Relaxed structures: Im-3m Na(100) on Ccce AuSn4(010)

5 cells of Na(100) on 2 of AuSn4(010), with [02-1] along [101]; the film is strained by −1.2% and −1.5% in the plane and +2.4% along its normal. The learned potential PET-MAD placed the film on the substrate, for up to three pairs of terminations. DFT then relaxed up to 6 Å on each side of the interface, with the rest of the substrate held and the rest of the film rigid, and the same atoms of each slab alone.

The interface (Au8Na30Sn32), relaxed in r2SCAN+rVV10:
70
Lattice="6.5157 6.5326 0 -6.5157 6.5326 0 0 0 35.84" pbc="T T F"
Au -0.003 6.525 6.928
Au -0.003 13.058 6.928
Sn -4.662 4.696 7.308
Sn 1.854 4.696 7.308
Sn -1.86 8.356 7.313
Sn 4.655 8.356 7.313
Sn 1.808 1.851 7.369
Sn -1.818 4.671 7.373
Sn 1.807 8.383 7.369
Sn -1.818 11.204 7.373
Sn 1.076 1.083 10.174
Sn -2.182 2.194 10.204
Sn -4.335 4.349 10.205
Sn 2.18 4.349 10.205
Sn -1.073 5.458 10.175
Sn 5.443 5.458 10.175
Sn 1.076 7.616 10.174
Sn -2.182 8.726 10.204
Au 0 3.266 11.728
Au -3.258 6.533 11.728
Au 3.258 6.533 11.728
Au 0 9.799 11.728
Sn 1.088 5.443 13.219
Sn -1.082 7.615 13.205
Sn -1.099 1.107 13.333
Sn -2.194 4.332 13.268
Sn 2.196 8.73 13.272
Sn 1.102 11.957 13.335
Sn 4.349 4.364 13.356
Sn -4.351 8.695 13.36
Sn 1.413 4.897 16.041
Sn -1.581 5.142 16.008
Sn 1.567 7.905 16.006
Sn -1.421 8.146 16.021
Sn 1.459 1.589 16.238
Sn -4.944 5.104 16.248
Sn 4.956 7.979 16.244
Sn -1.44 11.501 16.216
Au 3.242 9.786 17.456
Au -3.224 9.802 17.567
Na -0.408 3.66 18.42
Na 2.89 6.168 18.395
Na -2.862 6.903 18.413
Na 0.344 9.429 18.378
Na 0 0.011 18.715
Na 1.823 2.623 20.318
Na -3.925 4.708 20.311
Na 3.905 8.334 20.349
Na -1.787 10.479 20.369
Na 0.029 6.56 20.577
Na 0.019 0.019 22.396
Na -1.133 3.928 22.593
Na 2.617 5.39 22.623
Na -2.606 7.682 22.602
Na 1.153 9.168 22.623
Na 1.313 2.624 24.633
Na -3.9 5.237 24.633
Na 0.009 6.544 24.633
Na 3.919 7.85 24.633
Na -1.294 10.463 24.633
Na -1.286 3.92 26.76
Na 2.624 5.227 26.76
Na -6.498 6.533 26.76
Na -2.589 7.84 26.76
Na 1.321 9.146 26.76
Na 1.319 2.617 28.92
Na -3.894 5.23 28.92
Na 0.015 6.536 28.92
Na 3.925 7.843 28.92
Na -1.288 10.456 28.92

The strained slab of Im-3m Na(100) alone (Na30), relaxed in r2SCAN+rVV10:
30
Lattice="6.5157 6.5326 0 -6.5157 6.5326 0 0 0 24" pbc="T T F"
Na -1.282 3.927 6.637
Na 2.628 5.234 6.637
Na -6.494 6.54 6.637
Na -2.585 7.847 6.637
Na 1.325 9.153 6.637
Na 1.322 2.622 8.837
Na -3.89 5.235 8.837
Na 0.019 6.542 8.837
Na 3.929 7.848 8.837
Na -1.284 10.461 8.837
Na -1.284 3.927 10.953
Na 2.626 5.234 10.953
Na -6.496 6.54 10.953
Na -2.587 7.847 10.953
Na 1.322 9.153 10.953
Na 1.323 2.625 13.076
Na -3.89 5.238 13.076
Na 0.02 6.545 13.076
Na 3.929 7.851 13.076
Na -1.283 10.464 13.076
Na -1.275 3.921 15.203
Na 2.634 5.228 15.203
Na -6.488 6.534 15.203
Na -2.578 7.841 15.203
Na 1.331 9.147 15.203
Na 1.329 2.618 17.363
Na -3.884 5.231 17.363
Na 0.026 6.537 17.363
Na 3.935 7.844 17.363
Na -1.277 10.457 17.363
